Relaxed structures: I4/mcm Co2B(211) on Fm-3m Cu(110)

2 cells of Co2B(211) on 6 of Cu(110), with [11-3] along [001]; the film is strained by +4.7% and −1.6% in the plane and −1.7% along its normal. The learned potential PET-MAD placed the film on the substrate, for up to three pairs of terminations. DFT then relaxed up to 6 Å on each side of the interface, with the rest of the substrate held and the rest of the film rigid, and the same atoms of each slab alone.

The interface (24 B, 48 Co and 60 Cu atoms), relaxed in r2SCAN+rVV10:
132
Lattice="0 7.1388 0 -7.5718 -3.5694 0 0 0 38.4" pbc="T T F"
Cu -6.306 -1.787 7.627
Cu -6.306 1.783 7.627
Cu -3.782 1.783 7.627
Cu -1.258 1.783 7.627
Cu -3.782 5.352 7.627
Cu -1.258 5.352 7.627
Cu -7.568 -0.002 8.762
Cu -5.044 -0.002 8.762
Cu -2.52 -0.002 8.762
Cu -7.568 3.568 8.762
Cu -5.044 3.568 8.762
Cu -2.52 3.568 8.762
Cu -6.305 -1.784 10.06
Cu -6.305 1.785 10.06
Cu -3.781 1.785 10.06
Cu -1.257 1.785 10.06
Cu -3.781 5.354 10.06
Cu -1.257 5.354 10.06
Cu -7.57 0 11.295
Cu -5.046 0 11.295
Cu -2.523 0 11.295
Cu -7.57 3.569 11.295
Cu -5.046 3.569 11.295
Cu -2.523 3.569 11.295
Cu -6.31 -1.785 12.533
Cu -3.786 -1.785 12.533
Cu -6.31 1.785 12.533
Cu -3.786 1.785 12.533
Cu -1.262 1.785 12.533
Cu -1.262 5.354 12.533
Cu -5.05 -0.014 13.782
Cu -2.52 -0.009 13.794
Cu -0.005 -0.001 13.808
Cu -5.051 3.586 13.778
Cu -2.519 3.583 13.802
Cu -0.005 3.571 13.807
Cu -6.302 1.784 15.027
Cu -3.789 1.789 14.993
Cu -6.336 -1.784 15.061
Cu -3.775 -1.779 15.056
Cu -1.276 1.79 15.056
Cu -1.254 5.354 15.089
Cu -5.047 3.615 16.238
Cu -5.073 -0.039 16.253
Cu -2.518 -0.004 16.288
Cu -7.567 3.565 16.318
Cu -2.526 3.589 16.322
Cu -0.012 3.575 16.328
Cu -3.839 1.738 17.401
Cu -6.352 1.821 17.487
Cu -1.146 1.734 17.559
Cu -6.31 -1.802 17.674
Cu -3.781 -1.706 17.654
Cu -1.332 5.428 17.691
Cu -4.937 3.511 18.614
Cu -5.22 0.098 18.68
Cu -2.511 3.268 18.726
Cu -2.572 0.266 18.782
Cu -0.066 3.697 18.809
Cu -7.432 3.468 18.936
B -7.546 1.766 20.262
B -3.749 3.595 20.333
Co -0.528 1.784 20.358
Co -5.47 -2.344 20.622
Co -4.136 -0.113 20.635
Co -5.502 2.257 20.61
Co -1.634 4.146 20.727
Co -1.648 -0.615 20.754
Co -2.829 1.814 20.929
Co -6.549 -0.016 20.992
B -7.178 3.543 21.09
B -3.371 5.228 21.108
B -6.877 -1.784 22.08
B -2.977 0.122 22.244
Co -7.477 1.805 22.308
Co -3.709 3.586 22.345
Co -4.831 -1.177 22.635
Co -0.998 0.636 22.65
Co -4.83 1.23 22.616
Co -1.021 3.006 22.606
Co -6.002 3.607 22.912
Co -2.216 5.402 22.946
B -6.565 0.08 23.114
B -2.766 1.853 23.092
B -6.284 1.835 24.071
B -2.491 3.623 24.069
Co -6.837 -1.685 24.22
Co -3.062 0.11 24.258
Co -4.255 2.49 24.54
Co -0.468 4.276 24.535
Co -4.218 4.856 24.566
Co -0.417 6.642 24.563
Co -5.345 0.111 24.86
Co -1.552 1.903 24.86
B -5.981 3.681 25.043
B -2.195 5.466 25.043
B -5.683 -1.628 26.002
B -1.897 0.156 26.002
Co -6.252 1.948 26.159
Co -2.466 3.733 26.159
Co -7.43 -2.79 26.472
Co -3.644 -1.005 26.472
Co -7.423 -0.422 26.492
Co -3.637 1.363 26.492
Co -4.815 3.763 26.805
Co -1.03 5.548 26.805
B -5.384 0.201 26.962
B -1.598 1.986 26.962
B -5.086 2.031 27.921
B -1.3 3.815 27.921
Co -5.654 -1.531 28.078
Co -1.868 0.253 28.078
Co -6.832 0.869 28.391
Co -3.047 2.654 28.391
Co -6.826 3.237 28.411
Co -3.04 5.022 28.411
Co -4.218 0.284 28.724
Co -0.432 2.068 28.724
B -4.787 3.86 28.881
B -1.001 5.645 28.881
B -4.489 -1.449 29.84
B -0.703 0.336 29.84
Co -5.057 2.128 29.997
Co -1.271 3.912 29.997
Co -6.235 -2.61 30.31
Co -2.45 -0.826 30.31
Co -6.229 -0.243 30.33
Co -2.443 1.542 30.33
Co -7.407 2.158 30.643
Co -3.621 3.943 30.643
B -4.19 0.381 30.8
B -0.404 2.165 30.8

The strained slab of I4/mcm Co2B(211) alone (24 B and 48 Co atoms), relaxed in r2SCAN+rVV10:
72
Lattice="0 7.1388 0 -7.5718 -3.5694 0 0 0 24" pbc="T T F"
B -7.487 1.788 6.852
B -3.701 3.573 6.852
Co -4.214 -0.032 7.024
Co -0.428 1.753 7.024
Co -5.391 2.318 7.115
Co -1.605 4.103 7.115
Co -5.441 -2.357 7.2
Co -1.656 -0.572 7.2
B -7.133 3.443 7.372
B -3.347 5.228 7.372
Co -6.578 0.056 7.453
Co -2.792 1.841 7.453
B -6.797 -1.64 8.674
B -3.011 0.144 8.674
Co -7.474 1.85 8.845
Co -3.688 3.635 8.845
Co -4.769 -1.119 9.099
Co -0.983 0.666 9.099
Co -4.829 1.278 9.086
Co -1.043 3.063 9.086
Co -6.011 3.649 9.394
Co -2.225 5.434 9.395
B -6.561 0.094 9.581
B -2.775 1.879 9.581
B -6.261 1.873 10.572
B -2.475 3.657 10.572
Co -6.842 -1.641 10.72
Co -3.056 0.143 10.72
Co -4.25 2.533 11.021
Co -0.464 4.318 11.021
Co -4.203 4.902 11.045
Co -0.417 6.687 11.045
Co -5.338 0.151 11.337
Co -1.552 1.936 11.337
B -5.972 3.728 11.52
B -2.186 5.512 11.52
B -5.674 -1.582 12.48
B -1.888 0.203 12.48
Co -6.242 1.995 12.636
Co -2.457 3.78 12.636
Co -7.421 -2.743 12.949
Co -3.635 -0.958 12.949
Co -7.414 -0.375 12.97
Co -3.628 1.409 12.97
Co -4.806 3.81 13.283
Co -1.02 5.595 13.283
B -5.375 0.248 13.439
B -1.589 2.033 13.439
B -5.077 2.078 14.399
B -1.291 3.862 14.399
Co -5.645 -1.485 14.555
Co -1.859 0.3 14.555
Co -6.823 0.916 14.868
Co -3.038 2.701 14.868
Co -6.817 3.284 14.889
Co -3.031 5.069 14.889
Co -4.209 0.33 15.202
Co -0.423 2.115 15.202
B -4.778 3.907 15.358
B -0.992 5.692 15.358
B -4.48 -1.402 16.318
B -0.694 0.382 16.318
Co -5.048 2.174 16.474
Co -1.262 3.959 16.474
Co -6.226 -2.564 16.787
Co -2.441 -0.779 16.787
Co -6.22 -0.196 16.808
Co -2.434 1.589 16.808
Co -7.398 2.205 17.121
Co -3.612 3.989 17.121
B -4.181 0.427 17.277
B -0.395 2.212 17.277
